Relaxed surfaces of Mg8Au6Al (R-3)

Miller indices refer to the conventional cell with roughly a = 7.8 Å, c = 17.2 Å. A slab's termination, or an adsorbate's site, needn't be the most stable one. Unless it was free, the lattice is the bulk crystal's, which may come from another functional.

A (2-1-13) slab with OH added as an adsorbate (3 Al, 18 Au, 1 H, 24 Mg and 1 O atoms), relaxed in RPBE with the first 27 atoms held:
47
Lattice="7.3546 0 0 3.1103 13.0106 0 0 0 23.0207" pbc="T T F"
Mg 7.364 2.472 6.249
Mg 6.002 6.748 6.232
Mg 4.581 11.019 6.309
Au 9.821 12.798 6.539
Au 5.18 4.17 6.601
Au 3.825 8.363 6.601
Mg 4.465 1.442 6.9
Mg 8.968 10.132 6.886
Al 3.145 5.822 7.138
Au 2.369 3.249 7.452
Au 8.362 7.452 7.46
Au 6.858 11.821 7.636
Mg 1.613 0.57 8.04
Mg 7.53 4.869 8.087
Mg 6.155 9.135 8.086
Mg 9.203 12.582 9.226
Mg 4.634 3.858 9.3
Mg 3.192 8.306 9.284
Au 2.485 5.612 9.748
Au 3.896 1.199 9.767
Au 8.36 9.998 9.79
Mg 1.687 2.94 10.24
Mg 7.644 7.302 10.281
Al 6.221 11.626 10.26
Au 0.971 0.244 10.731
Au 6.846 4.63 10.773
Au 5.435 9.043 10.754
Mg 6.134 1.927 11.225
Mg 4.715 6.408 11.195
Mg 3.249 10.65 11.232
Mg 3.186 1.037 12.399
Mg 1.816 5.4 12.441
Mg 7.703 9.63 12.487
Au 5.528 11.349 12.917
Au 0.999 2.768 12.987
Au 6.977 6.994 13.153
Al 6.281 4.349 13.397
Mg 0.377 0.157 13.618
Au 4.21 5.892 13.797
Au 2.545 10.614 13.832
Au 5.494 1.844 13.917
Mg 4.927 8.781 13.98
Mg 7.777 12.231 14.24
Mg 3.307 3.403 14.263
Mg 2.064 7.767 14.392
O 3.614 8.411 15.518
H 3.538 9.022 16.268

A (2-1-13) slab (3 Al, 18 Au and 24 Mg atoms), relaxed in RPBE with the first 27 atoms held:
45
Lattice="7.3546 0 0 3.1103 13.0106 0 0 0 23.0207" pbc="T T F"
Mg 7.364 2.472 6.249
Mg 6.002 6.748 6.232
Mg 4.581 11.019 6.309
Au 9.821 12.798 6.539
Au 5.18 4.17 6.601
Au 3.825 8.363 6.601
Mg 4.465 1.442 6.9
Mg 8.968 10.132 6.886
Al 3.145 5.822 7.138
Au 2.369 3.249 7.452
Au 8.362 7.452 7.46
Au 6.858 11.821 7.636
Mg 1.613 0.57 8.04
Mg 7.53 4.869 8.087
Mg 6.155 9.135 8.086
Mg 9.203 12.582 9.226
Mg 4.634 3.858 9.3
Mg 3.192 8.306 9.284
Au 2.485 5.612 9.748
Au 3.896 1.199 9.767
Au 8.36 9.998 9.79
Mg 1.687 2.94 10.24
Mg 7.644 7.302 10.281
Al 6.221 11.626 10.26
Au 0.971 0.244 10.731
Au 6.846 4.63 10.773
Au 5.435 9.043 10.754
Mg 6.137 1.926 11.226
Mg 4.69 6.385 11.217
Mg 3.236 10.661 11.282
Mg 3.185 1.093 12.43
Mg 1.805 5.368 12.428
Mg 7.721 9.669 12.467
Au 5.579 11.417 12.879
Au 0.97 2.79 13.035
Au 6.954 6.995 13.051
Al 6.19 4.411 13.367
Mg 0.356 0.109 13.602
Mg 4.875 8.798 13.633
Au 5.509 1.875 13.915
Au 4.157 6.075 13.918
Au 2.622 10.454 13.978
Mg 7.855 12.222 14.218
Mg 3.334 3.492 14.262
Mg 1.968 7.767 14.256
